Relaxed structures from a DFT study of P on Si's site at the C core of the basal 90° Shockley partial in SiC (P63mc)

They can include metastable forms and reference structures, such as a clean host or a free molecule. Learned potentials proposed many of the starting structures, and made any amorphous part.

The defect in the dipole's cell (C448PSi447, charge +1), relaxed in r2SCAN:
896
Lattice="19.5527 -20.1928 -1.5565 17.7566 20.1928 1.5522 0 0 12.3107" pbc="T T T"
C 8.885 -5.498 -0.057
C 17.58 -17.965 -0.015
Si 19.369 -17.34 -0.01
C 19.455 -15.449 -0.011
Si 15.939 -14.795 -0.012
Si 21.242 -14.822 -0.013
C 15.971 -12.904 -0.012
C 21.284 -12.921 -0.014
Si 14.206 -12.275 -0.012
Si 19.512 -12.287 -0.012
Si 24.853 -12.309 -0.021
C 14.205 -10.401 -0.012
C 19.521 -10.396 -0.012
C 24.866 -10.399 -0.015
Si 12.43 -9.791 -0.013
Si 17.743 -9.765 -0.011
Si 23.084 -9.755 -0.013
Si 28.433 -9.76 -0.017
C 12.411 -7.916 -0.018
C 17.72 -7.872 -0.01
C 23.076 -7.845 -0.01
C 28.442 -7.831 -0.009
Si 8.883 -7.356 -0.033
Si 14.172 -7.284 -0.011
Si 19.49 -7.24 -0.009
Si 24.858 -7.197 -0.009
Si 30.235 -7.205 -0.017
C 14.129 -5.405 -0.008
C 19.435 -5.35 -0.007
C 24.829 -5.285 -0.003
C 30.262 -5.288 -0.021
Si 10.644 -4.889 -0.015
Si 5.41 -4.829 -0.011
Si 15.875 -4.748 -0.006
Si 21.201 -4.706 -0.009
Si 32.082 -4.689 -0.012
Si 26.619 -4.617 0.031
C 10.633 -3.055 0.003
C 5.519 -2.901 0.039
C 15.771 -2.857 0.001
C 21.085 -2.81 -0.011
C 32.166 -2.783 -0.017
Si 13.989 -2.253 0.005
Si 3.78 -2.227 0.021
Si 19.265 -2.197 -0.005
Si 24.641 -2.115 0.012
Si 30.376 -2.107 -0.029
C 13.782 -0.366 0.028
C 19.054 -0.312 -0.003
C 36.013 -0.304 -0.007
C 26.564 -2.683 0.091
C 4.051 -0.344 0.069
Si 5.909 0.247 0.097
Si 11.992 0.231 0.071
Si 27.17 0.538 0.37
Si 9.408 0.208 1.197
C 8.016 -3.02 1.375
Si 25.078 0.535 1.404
C 8.968 2.091 1.412
C 20.232 -17.98 1.532
Si 22.037 -17.359 1.535
C 22.12 -15.466 1.528
C 16.807 -15.432 1.526
Si 23.919 -14.851 1.52
Si 18.584 -14.807 1.526
C 13.326 -12.882 1.528
C 18.624 -12.912 1.526
C 23.954 -12.941 1.52
Si 16.857 -12.281 1.526
Si 22.179 -12.294 1.524
C 11.549 -10.41 1.527
C 16.86 -10.398 1.527
C 22.191 -10.395 1.526
C 27.54 -10.409 1.522
Si 9.773 -9.81 1.524
Si 15.085 -9.777 1.527
Si 20.409 -9.761 1.528
Si 25.76 -9.754 1.524
C 9.764 -7.942 1.512
C 15.063 -7.893 1.526
C 20.391 -7.862 1.529
C 25.762 -7.832 1.529
Si 11.532 -7.328 1.527
Si 16.825 -7.256 1.529
Si 22.167 -7.225 1.529
Si 27.549 -7.187 1.534
C 6.256 -5.467 1.517
C 11.508 -5.464 1.53
C 16.771 -5.371 1.532
C 22.118 -5.33 1.531
C 27.557 -5.267 1.546
Si 8.022 -4.899 1.463
Si 13.243 -4.788 1.53
Si 18.527 -4.726 1.532
Si 23.892 -4.675 1.533
Si 29.385 -4.655 1.532
C 2.889 -2.87 1.541
C 13.163 -2.896 1.542
C 18.411 -2.832 1.534
C 23.775 -2.781 1.536
C 29.456 -2.758 1.533
P 6.384 -2.366 1.532
Si 11.397 -2.307 1.527
Si 16.61 -2.216 1.542
Si 21.938 -2.174 1.533
Si 33.118 -2.173 1.527
C 1.346 -0.316 1.55
C 21.691 -0.292 1.53
C 33.362 -0.28 1.5
Si 19.893 0.328 1.54
Si 35.161 0.337 1.523
Si 29.926 0.395 1.523
C 3.352 2.194 1.549
C 14.382 2.178 1.549
C 19.724 2.221 1.542
Si 5.178 2.797 1.542
Si 10.757 2.759 1.514
Si 16.155 2.822 1.545
Si 21.469 2.865 1.54
Si 31.858 2.894 1.543
C 5.25 4.693 1.534
C 10.687 4.659 1.53
C 16.067 4.713 1.542
C 21.395 4.75 1.545
C 31.921 4.78 1.543
Si 7.057 5.309 1.507
Si 12.471 5.317 1.538
Si 17.838 5.355 1.542
Si 28.426 5.458 1.548
C 7.078 7.228 1.525
C 12.443 7.227 1.54
C 17.797 7.251 1.543
C 23.118 7.284 1.547
C 28.426 7.323 1.543
Si 10.655 7.855 1.537
Si 16.012 7.87 1.543
Si 21.341 7.886 1.544
Si 26.651 7.914 1.548
C 10.658 9.772 1.541
C 16.007 9.765 1.543
C 21.328 9.766 1.542
C 26.644 9.777 1.539
Si 14.229 10.402 1.543
Si 19.557 10.395 1.543
Si 24.868 10.379 1.54
C 14.252 12.309 1.546
C 19.573 12.289 1.545
C 24.866 12.25 1.535
Si 16.04 12.929 1.546
Si 21.347 12.895 1.542
C 16.098 14.824 1.549
C 21.393 14.786 1.545
Si 17.891 15.449 1.549
Si 27.661 -2.092 1.607
C 11.15 -0.42 1.594
C 16.39 -0.331 1.558
Si 3.145 0.31 1.566
Si 14.571 0.286 1.583
C 30.083 2.289 1.558
C 24.911 2.387 1.551
Si 26.662 2.992 1.602
C 26.665 4.848 1.574
Si 23.146 5.403 1.551
C 18.009 17.346 1.555
Si 16.256 17.995 1.551
C 28.156 -0.238 1.737
C 6.737 -0.58 1.758
C 8.266 -0.545 2.459
Si 8.813 -2.355 2.925
Si 8.884 -7.346 3.047
C 8.877 -5.477 3.021
Si 10.621 -4.837 3.05
C 5.527 -2.93 3.019
Si 24.682 -2.119 3.044
C 24.409 -0.236 3.001
C 30.82 -0.248 3.014
Si 22.553 0.36 3.049
Si 7.945 2.721 2.967
C 7.954 4.639 3.024
C 17.576 -17.964 3.065
Si 19.365 -17.34 3.068
C 19.453 -15.448 3.066
Si 15.949 -14.781 3.066
Si 21.24 -14.821 3.065
C 15.977 -12.897 3.067
C 21.283 -12.921 3.063
Si 14.209 -12.277 3.068
Si 19.511 -12.287 3.066
Si 24.855 -12.311 3.056
C 14.207 -10.404 3.067
C 19.52 -10.396 3.067
C 24.867 -10.4 3.063
Si 12.433 -9.796 3.065
Si 17.742 -9.767 3.067
Si 23.085 -9.756 3.065
Si 28.433 -9.759 3.064
C 12.418 -7.926 3.06
C 17.719 -7.874 3.068
C 23.077 -7.845 3.068
C 28.442 -7.831 3.073
Si 14.175 -7.285 3.064
Si 19.489 -7.241 3.069
Si 24.859 -7.199 3.068
Si 30.235 -7.205 3.075
C 14.132 -5.406 3.065
C 19.434 -5.352 3.071
C 24.832 -5.289 3.069
C 30.264 -5.289 3.084
Si 5.41 -4.84 3.059
Si 15.875 -4.746 3.071
Si 21.199 -4.708 3.07
Si 32.088 -4.697 3.074
Si 26.622 -4.62 3.075
C 10.567 -2.939 3.05
C 15.768 -2.853 3.078
C 21.079 -2.815 3.071
C 32.185 -2.802 3.078
C 26.572 -2.687 3.078
Si 3.777 -2.239 3.069
Si 13.98 -2.247 3.086
Si 19.263 -2.199 3.074
Si 30.413 -2.111 3.07
C 3.973 -0.352 3.106
C 13.697 -0.366 3.14
C 19.044 -0.315 3.073
C 36.003 -0.302 3.074
Si 0.502 0.323 3.093
Si 17.247 0.311 3.086
Si 32.563 0.361 3.052
C 6.072 2.114 3.055
C 11.663 2.12 3.085
C 17.069 2.205 3.082
C 22.354 2.247 3.081
C 32.711 2.255 3.076
C 27.527 2.378 3.148
Si 13.456 2.784 3.089
Si 18.825 2.843 3.079
Si 24.07 2.929 3.101
Si 34.485 2.871 3.076
Si 29.277 2.999 3.093
C 13.377 4.681 3.08
C 18.74 4.731 3.081
C 24.03 4.802 3.101
C 29.3 4.852 3.083
Si 9.76 5.28 3.064
Si 15.158 5.336 3.082
Si 20.5 5.373 3.082
Si 25.782 5.444 3.107
Si 31.07 5.436 3.081
C 9.758 7.207 3.074
C 15.122 7.239 3.081
C 20.462 7.263 3.083
C 25.769 7.312 3.091
Si 7.978 7.864 3.068
Si 13.333 7.861 3.081
Si 18.682 7.878 3.082
Si 23.993 7.902 3.086
Si 29.311 7.918 3.082
C 13.332 9.767 3.082
C 18.672 9.766 3.082
C 23.983 9.771 3.08
Si 11.553 10.42 3.081
Si 16.898 10.399 3.082
Si 22.21 10.386 3.081
C 11.569 12.344 3.084
C 16.919 12.298 3.084
C 22.216 12.269 3.081
Si 18.698 12.916 3.084
Si 23.989 12.851 3.074
Si 13.366 12.951 3.084
C 18.755 14.808 3.087
C 13.413 14.852 3.085
Si 20.534 15.425 3.085
Si 15.222 15.467 3.087
C 15.332 17.366 3.088
Si 18.905 17.981 3.094
Si 5.756 0.236 3.155
Si 11.823 0.222 3.188
Si 27.875 0.565 3.442
Si 8.338 0.217 4.296
C 8.058 -3.008 4.5
Si 29.97 0.54 4.473
C 8.795 2.077 4.497
C 20.232 -17.979 4.605
Si 22.036 -17.357 4.609
C 22.12 -15.465 4.601
C 16.805 -15.434 4.605
Si 18.583 -14.809 4.606
Si 23.919 -14.85 4.594
C 13.323 -12.889 4.607
C 18.623 -12.913 4.605
C 23.954 -12.94 4.595
Si 16.857 -12.281 4.606
Si 22.179 -12.295 4.601
C 11.55 -10.409 4.604
C 16.86 -10.397 4.607
C 22.191 -10.395 4.604
C 27.539 -10.41 4.599
Si 9.774 -9.81 4.599
Si 15.085 -9.775 4.605
Si 20.409 -9.76 4.605
Si 25.76 -9.753 4.602
C 9.765 -7.944 4.585
C 15.062 -7.89 4.605
C 20.393 -7.86 4.607
C 25.761 -7.83 4.607
Si 11.53 -7.325 4.59
Si 16.824 -7.256 4.607
Si 22.17 -7.222 4.607
Si 27.544 -7.178 4.612
C 6.256 -5.457 4.595
C 11.505 -5.458 4.583
C 16.77 -5.371 4.61
C 22.125 -5.325 4.608
C 27.535 -5.243 4.625
Si 8.023 -4.872 4.561
Si 13.249 -4.799 4.604
Si 18.526 -4.726 4.61
Si 23.903 -4.668 4.607
Si 29.339 -4.604 4.609
C 2.909 -2.867 4.613
C 13.177 -2.918 4.612
C 18.409 -2.833 4.613
C 23.809 -2.766 4.599
C 29.339 -2.63 4.605
Si 11.414 -2.364 4.628
Si 6.391 -2.291 4.616
Si 16.611 -2.217 4.617
Si 21.949 -2.172 4.603
Si 33.129 -2.174 4.609
C 1.363 -0.319 4.639
C 16.403 -0.331 4.624
C 21.692 -0.292 4.58
C 33.363 -0.282 4.606
Si 14.596 0.287 4.641
Si 19.891 0.328 4.602
Si 35.159 0.338 4.617
Si 25.119 0.387 4.6
C 3.369 2.186 4.631
C 14.397 2.18 4.623
C 19.719 2.221 4.617
C 24.958 2.286 4.632
C 30.141 2.391 4.621
Si 10.687 2.687 4.598
Si 5.202 2.779 4.625
Si 16.162 2.825 4.621
Si 21.462 2.865 4.617
Si 31.891 2.937 4.617
C 10.654 4.618 4.609
C 5.258 4.681 4.611
C 16.071 4.714 4.619
C 21.392 4.751 4.621
C 26.662 4.835 4.649
C 31.941 4.809 4.618
Si 7.064 5.295 4.586
Si 12.453 5.297 4.616
Si 17.84 5.356 4.62
Si 23.14 5.416 4.627
Si 28.426 5.447 4.631
C 7.08 7.22 4.603
C 12.435 7.216 4.617
C 17.799 7.252 4.62
C 23.114 7.291 4.625
C 28.426 7.316 4.623
Si 10.653 7.856 4.614
Si 16.014 7.87 4.62
Si 21.339 7.888 4.622
Si 26.652 7.913 4.627
C 10.658 9.773 4.618
C 16.007 9.766 4.621
C 21.327 9.767 4.621
C 26.644 9.775 4.617
Si 14.229 10.405 4.62
Si 19.556 10.395 4.621
Si 24.869 10.38 4.619
C 14.252 12.312 4.622
C 19.572 12.288 4.622
C 24.867 12.254 4.614
Si 16.04 12.93 4.623
Si 21.345 12.893 4.621
C 16.097 14.825 4.625
C 21.391 14.782 4.62
Si 17.89 15.45 4.626
C 18.007 17.349 4.632
Si 16.253 17.995 4.63
Si 27.38 -2.063 4.673
C 6.593 -0.404 4.687
Si 3.176 0.3 4.668
Si 26.669 2.973 4.675
C 11.022 -0.536 4.835
C 26.894 -0.231 4.798
C 9.48 -0.557 5.511
Si 8.978 -2.386 5.977
C 17.581 -17.965 6.141
Si 19.37 -17.341 6.145
C 19.456 -15.449 6.144
Si 15.939 -14.795 6.144
Si 21.243 -14.822 6.142
C 15.971 -12.904 6.144
C 21.284 -12.921 6.141
Si 14.206 -12.275 6.144
Si 19.512 -12.287 6.143
Si 24.853 -12.309 6.134
C 14.205 -10.401 6.143
C 19.521 -10.396 6.144
C 24.866 -10.399 6.14
Si 12.43 -9.791 6.142
Si 17.743 -9.765 6.144
Si 23.084 -9.755 6.143
Si 28.433 -9.76 6.139
C 12.411 -7.916 6.138
C 17.72 -7.872 6.146
C 23.076 -7.845 6.146
C 28.442 -7.831 6.146
Si 8.883 -7.356 6.122
Si 14.172 -7.283 6.144
Si 19.49 -7.24 6.146
Si 24.858 -7.197 6.147
Si 30.235 -7.205 6.138
C 8.889 -5.504 6.094
C 14.128 -5.405 6.147
C 19.435 -5.35 6.148
C 30.262 -5.288 6.134
Si 10.646 -4.889 6.138
Si 5.406 -4.816 6.136
Si 15.874 -4.748 6.149
Si 21.201 -4.706 6.147
Si 32.082 -4.689 6.144
C 10.652 -3.057 6.148
C 5.491 -2.927 6.127
C 21.084 -2.81 6.145
C 32.166 -2.783 6.139
Si 30.376 -2.107 6.126
C 24.234 -0.26 6.104
C 36.015 -0.304 6.148
C 30.644 -0.216 6.079
Si 22.489 0.351 6.13
Si 32.497 0.371 6.124
C 11.688 2.12 6.141
Si 7.954 2.724 6.089
C 7.958 4.643 6.123
Si 9.76 5.284 6.143
Si 7.978 7.864 6.145
C 24.829 -5.285 6.152
Si 26.619 -4.617 6.186
C 15.771 -2.857 6.156
C 26.564 -2.683 6.247
Si 13.988 -2.254 6.159
Si 3.791 -2.235 6.166
Si 19.265 -2.197 6.15
Si 24.641 -2.115 6.167
C 13.782 -0.367 6.182
C 4.056 -0.345 6.225
C 19.054 -0.312 6.153
Si 11.992 0.229 6.226
Si 0.499 0.323 6.166
Si 17.241 0.311 6.166
C 6.1 2.138 6.18
C 17.067 2.204 6.163
C 22.345 2.247 6.152
C 32.699 2.257 6.155
C 27.514 2.355 6.227
Si 13.467 2.795 6.153
Si 18.825 2.841 6.159
Si 24.065 2.934 6.155
Si 29.268 2.947 6.176
Si 34.481 2.868 6.157
C 13.382 4.688 6.155
C 18.74 4.729 6.159
C 24.027 4.804 6.159
C 29.293 4.821 6.169
Si 15.161 5.339 6.156
Si 20.5 5.372 6.161
Si 25.782 5.442 6.181
Si 31.063 5.425 6.16
C 9.759 7.21 6.151
C 15.123 7.24 6.158
C 20.462 7.262 6.161
C 25.769 7.311 6.168
Si 13.334 7.86 6.155
Si 18.682 7.877 6.16
Si 23.993 7.901 6.164
Si 29.311 7.919 6.16
C 13.334 9.765 6.157
C 18.672 9.766 6.16
C 23.983 9.771 6.158
Si 11.555 10.415 6.158
Si 16.897 10.398 6.16
Si 22.21 10.387 6.159
C 11.575 12.332 6.162
C 16.919 12.298 6.162
C 22.217 12.271 6.158
Si 13.369 12.949 6.164
Si 18.699 12.917 6.162
Si 23.99 12.861 6.154
C 13.419 14.848 6.167
C 18.756 14.81 6.163
Si 20.539 15.426 6.164
Si 15.225 15.466 6.166
C 15.338 17.364 6.169
Si 18.918 17.98 6.171
Si 5.929 0.247 6.28
Si 27.17 0.538 6.526
Si 9.407 0.208 7.357
C 8.07 -3.029 7.519
Si 8.029 -4.879 7.615
Si 25.078 0.535 7.56
C 8.967 2.095 7.566
C 20.233 -17.981 7.687
Si 22.038 -17.36 7.689
C 22.121 -15.466 7.683
C 16.807 -15.432 7.682
Si 23.92 -14.85 7.675
Si 18.584 -14.807 7.681
C 13.326 -12.882 7.683
C 18.624 -12.912 7.681
C 23.955 -12.94 7.676
Si 16.857 -12.281 7.682
Si 22.179 -12.294 7.68
C 11.549 -10.409 7.682
C 16.86 -10.397 7.682
C 22.191 -10.395 7.682
C 27.54 -10.409 7.677
Si 9.773 -9.809 7.68
Si 15.085 -9.776 7.683
Si 20.409 -9.761 7.683
Si 25.76 -9.754 7.679
C 9.764 -7.941 7.668
C 15.062 -7.893 7.682
C 20.391 -7.862 7.685
C 25.762 -7.832 7.684
Si 11.53 -7.326 7.683
Si 16.825 -7.256 7.685
Si 22.167 -7.225 7.685
Si 27.549 -7.187 7.689
C 6.255 -5.453 7.673
C 11.507 -5.464 7.686
C 16.771 -5.371 7.688
C 22.118 -5.33 7.687
C 27.557 -5.267 7.702
Si 13.242 -4.788 7.686
Si 18.526 -4.726 7.687
Si 23.892 -4.675 7.689
Si 29.385 -4.655 7.688
C 2.894 -2.871 7.696
C 13.165 -2.896 7.698
C 18.41 -2.832 7.69
C 23.775 -2.781 7.691
C 29.456 -2.758 7.688
Si 6.374 -2.357 7.682
Si 11.398 -2.31 7.683
Si 16.608 -2.217 7.698
Si 21.938 -2.174 7.688
Si 33.12 -2.173 7.682
C 11.152 -0.421 7.747
C 1.347 -0.317 7.705
C 16.389 -0.331 7.714
C 21.691 -0.292 7.686
C 33.363 -0.281 7.655
Si 3.15 0.306 7.721
Si 14.57 0.285 7.738
Si 19.893 0.328 7.696
Si 35.162 0.337 7.678
Si 29.926 0.395 7.679
C 3.354 2.194 7.704
C 14.381 2.177 7.705
C 19.724 2.221 7.697
C 30.083 2.289 7.713
C 24.911 2.387 7.707
Si 5.181 2.8 7.697
Si 10.754 2.76 7.669
Si 16.154 2.822 7.701
Si 21.469 2.865 7.695
Si 31.858 2.894 7.699
C 5.25 4.696 7.688
C 10.688 4.66 7.685
C 16.067 4.712 7.697
C 21.395 4.75 7.7
C 26.665 4.848 7.729
C 31.921 4.78 7.698
Si 7.057 5.31 7.661
Si 12.47 5.317 7.694
Si 17.838 5.355 7.698
Si 23.146 5.403 7.707
Si 28.426 5.458 7.703
C 7.078 7.229 7.68
C 12.444 7.227 7.695
C 17.797 7.251 7.698
C 23.118 7.284 7.703
C 28.426 7.324 7.698
Si 10.655 7.855 7.692
Si 16.012 7.87 7.698
Si 21.341 7.886 7.7
Si 26.651 7.915 7.704
C 10.658 9.773 7.696
C 16.007 9.765 7.699
C 21.328 9.766 7.698
C 26.643 9.778 7.694
Si 14.229 10.402 7.698
Si 19.557 10.394 7.699
Si 24.867 10.382 7.696
C 14.252 12.309 7.701
C 19.572 12.287 7.7
C 24.865 12.254 7.691
Si 16.04 12.929 7.701
Si 21.345 12.895 7.698
C 16.099 14.824 7.704
C 21.39 14.78 7.698
Si 17.892 15.449 7.704
C 18.014 17.346 7.708
Si 16.26 17.994 7.706
Si 27.661 -2.092 7.763
Si 26.662 2.992 7.757
C 6.745 -0.523 7.912
C 28.156 -0.238 7.892
C 8.276 -0.526 8.626
Si 8.811 -2.354 9.058
Si 7.943 2.725 9.123
C 17.576 -17.964 9.22
Si 19.365 -17.34 9.223
C 19.453 -15.448 9.221
Si 15.949 -14.781 9.222
Si 21.24 -14.821 9.22
C 15.977 -12.897 9.222
C 21.283 -12.921 9.219
Si 14.209 -12.277 9.223
Si 19.511 -12.287 9.221
Si 24.855 -12.311 9.212
C 14.207 -10.403 9.222
C 19.52 -10.396 9.222
C 24.867 -10.4 9.218
Si 12.433 -9.795 9.22
Si 17.742 -9.766 9.222
Si 23.085 -9.756 9.22
Si 28.433 -9.759 9.219
C 12.417 -7.925 9.216
C 17.719 -7.874 9.223
C 23.077 -7.845 9.223
C 28.442 -7.83 9.229
Si 8.883 -7.342 9.202
Si 14.174 -7.284 9.22
Si 19.489 -7.241 9.224
Si 24.859 -7.199 9.223
Si 30.235 -7.205 9.23
C 8.877 -5.479 9.178
C 14.131 -5.406 9.221
C 19.434 -5.352 9.226
C 24.832 -5.289 9.224
C 30.264 -5.288 9.239
Si 5.406 -4.82 9.222
Si 10.618 -4.832 9.206
Si 15.874 -4.746 9.227
Si 21.199 -4.708 9.225
Si 32.089 -4.696 9.229
Si 26.622 -4.62 9.231
C 5.495 -2.94 9.239
C 10.572 -2.936 9.214
C 15.766 -2.853 9.235
C 21.078 -2.815 9.226
C 32.186 -2.802 9.233
C 26.572 -2.687 9.234
Si 3.785 -2.244 9.235
Si 13.977 -2.248 9.243
Si 19.262 -2.199 9.23
Si 24.682 -2.119 9.2
Si 30.414 -2.111 9.225
C 19.044 -0.315 9.228
C 36.004 -0.302 9.23
C 24.409 -0.236 9.157
C 30.821 -0.248 9.169
Si 0.503 0.322 9.246
Si 17.246 0.311 9.241
Si 22.553 0.36 9.204
Si 32.564 0.361 9.207
C 6.069 2.131 9.22
C 11.662 2.12 9.24
C 17.069 2.205 9.237
C 22.354 2.247 9.237
C 32.711 2.255 9.231
Si 13.455 2.784 9.244
Si 18.825 2.843 9.234
Si 34.485 2.871 9.231
Si 29.277 2.999 9.248
C 7.955 4.642 9.179
C 13.377 4.681 9.235
C 18.74 4.731 9.236
C 29.3 4.852 9.238
Si 9.76 5.282 9.219
Si 15.158 5.336 9.237
Si 20.5 5.373 9.238
Si 31.07 5.436 9.237
C 9.758 7.208 9.229
C 15.122 7.239 9.237
C 20.462 7.263 9.238
C 25.769 7.313 9.247
Si 7.978 7.864 9.223
Si 13.333 7.861 9.236
Si 18.682 7.877 9.237
Si 23.994 7.903 9.242
Si 29.311 7.918 9.238
C 13.332 9.768 9.238
C 18.672 9.766 9.237
C 23.983 9.772 9.236
Si 11.553 10.42 9.236
Si 16.898 10.398 9.238
Si 22.21 10.389 9.237
C 11.569 12.344 9.24
C 16.919 12.298 9.239
C 22.216 12.271 9.236
Si 18.698 12.916 9.239
Si 23.988 12.867 9.23
Si 13.367 12.951 9.239
C 18.755 14.808 9.242
C 13.414 14.852 9.24
Si 20.537 15.426 9.24
Si 15.223 15.467 9.242
C 15.335 17.366 9.243
Si 18.914 17.98 9.249
C 13.696 -0.366 9.296
C 3.973 -0.348 9.263
Si 5.763 0.246 9.294
Si 11.822 0.221 9.341
C 27.527 2.378 9.304
Si 24.07 2.93 9.256
C 24.03 4.802 9.256
Si 25.782 5.445 9.263
Si 27.875 0.565 9.598
Si 8.342 0.224 10.442
Si 29.97 0.54 10.628
C 9.764 -7.942 10.742
Si 11.529 -7.323 10.747
C 11.504 -5.456 10.741
Si 8.021 -4.87 10.712
C 8.056 -3.006 10.653
C 21.692 -0.292 10.735
C 8.795 2.083 10.655
Si 7.064 5.296 10.742
C 20.231 -17.978 10.761
Si 22.034 -17.356 10.763
C 22.119 -15.464 10.757
C 16.805 -15.434 10.761
Si 18.583 -14.809 10.761
Si 23.918 -14.849 10.751
C 13.323 -12.889 10.762
C 18.623 -12.913 10.76
C 23.954 -12.94 10.751
Si 16.857 -12.281 10.762
Si 22.178 -12.294 10.757
C 11.549 -10.409 10.759
C 16.86 -10.397 10.762
C 22.191 -10.395 10.759
C 27.539 -10.41 10.754
Si 9.774 -9.809 10.755
Si 15.085 -9.775 10.761
Si 20.409 -9.76 10.761
Si 25.76 -9.753 10.758
C 15.062 -7.89 10.76
C 20.393 -7.86 10.762
C 25.761 -7.83 10.763
Si 16.824 -7.256 10.762
Si 22.17 -7.222 10.762
Si 27.544 -7.178 10.768
C 6.255 -5.454 10.758
C 16.77 -5.371 10.765
C 22.125 -5.325 10.764
C 27.535 -5.243 10.78
Si 13.248 -4.799 10.761
Si 18.526 -4.726 10.765
Si 23.903 -4.668 10.762
Si 29.339 -4.604 10.764
C 2.908 -2.866 10.784
C 13.174 -2.918 10.773
C 18.409 -2.833 10.769
C 23.809 -2.766 10.754
C 29.339 -2.63 10.76
Si 11.41 -2.364 10.786
Si 6.389 -2.286 10.758
Si 16.61 -2.217 10.773
Si 21.949 -2.172 10.758
Si 33.129 -2.174 10.764
Si 27.379 -2.063 10.829
C 6.594 -0.401 10.838
C 1.362 -0.318 10.795
C 16.403 -0.331 10.78
C 33.363 -0.282 10.761
Si 3.173 0.303 10.815
Si 14.595 0.288 10.796
Si 19.891 0.328 10.757
Si 35.159 0.338 10.771
Si 25.118 0.387 10.755
C 3.368 2.188 10.788
C 14.397 2.18 10.778
C 19.719 2.221 10.772
C 24.958 2.286 10.788
C 30.141 2.391 10.776
Si 10.687 2.689 10.752
Si 5.2 2.783 10.779
Si 16.162 2.825 10.776
Si 21.462 2.865 10.773
Si 31.891 2.937 10.772
Si 26.668 2.973 10.831
C 10.655 4.62 10.764
C 5.257 4.684 10.77
C 16.071 4.714 10.775
C 21.393 4.752 10.776
C 26.662 4.835 10.804
C 31.941 4.809 10.774
Si 12.454 5.297 10.771
Si 17.84 5.356 10.775
Si 23.14 5.416 10.782
Si 28.426 5.448 10.787
C 7.081 7.221 10.759
C 12.435 7.216 10.773
C 17.799 7.252 10.776
C 23.114 7.292 10.78
C 28.426 7.317 10.779
Si 10.653 7.856 10.769
Si 16.014 7.87 10.775
Si 21.339 7.889 10.777
Si 26.651 7.914 10.782
C 10.658 9.773 10.773
C 16.007 9.766 10.776
C 21.327 9.768 10.776
C 26.643 9.777 10.772
Si 14.229 10.405 10.776
Si 19.556 10.395 10.776
Si 24.868 10.384 10.773
C 14.252 12.312 10.778
C 19.571 12.287 10.778
C 24.865 12.259 10.769
Si 16.04 12.93 10.778
Si 21.344 12.895 10.775
C 16.098 14.825 10.781
C 21.389 14.779 10.778
Si 17.892 15.45 10.781
C 18.013 17.349 10.789
Si 16.257 17.995 10.785
C 11.021 -0.535 10.994
C 26.894 -0.232 10.954
C 9.479 -0.548 11.665
Si 8.97 -2.37 12.112
C 30.644 -0.216 12.234
Si 7.956 2.724 12.244
C 24.233 -0.26 12.259
Si 0.497 0.325 12.321
Si 17.241 0.311 12.321
Si 22.489 0.351 12.285
Si 32.497 0.372 12.279
C 6.1 2.132 12.342
C 11.688 2.121 12.296
C 17.067 2.204 12.318
C 22.345 2.247 12.307
C 32.699 2.257 12.31
Si 13.467 2.796 12.308
Si 18.825 2.841 12.314
Si 24.065 2.934 12.31
Si 29.268 2.947 12.331
Si 34.481 2.868 12.312
C 7.958 4.642 12.28
C 13.381 4.688 12.31
C 18.74 4.729 12.315
C 24.027 4.804 12.314
C 29.293 4.821 12.324
Si 9.761 5.284 12.298
Si 15.161 5.339 12.312
Si 20.5 5.372 12.316
Si 25.782 5.442 12.336
Si 31.063 5.425 12.315
C 9.759 7.21 12.306
C 15.123 7.24 12.313
C 20.462 7.262 12.316
C 25.769 7.311 12.323
Si 7.978 7.864 12.301
Si 13.334 7.86 12.311
Si 18.682 7.877 12.315
Si 23.993 7.902 12.318
Si 29.311 7.92 12.315
C 13.334 9.765 12.313
C 18.672 9.766 12.316
C 23.983 9.771 12.313
Si 11.555 10.415 12.313
Si 16.898 10.399 12.315
Si 22.21 10.388 12.314
C 11.575 12.332 12.318
C 16.919 12.298 12.317
C 22.217 12.271 12.314
Si 13.369 12.949 12.319
Si 18.699 12.917 12.316
Si 23.989 12.863 12.31
C 13.419 14.848 12.322
C 18.757 14.81 12.32
Si 20.54 15.427 12.318
Si 15.225 15.466 12.321
C 15.338 17.364 12.324
Si 18.918 17.98 12.332
C 27.514 2.355 12.382
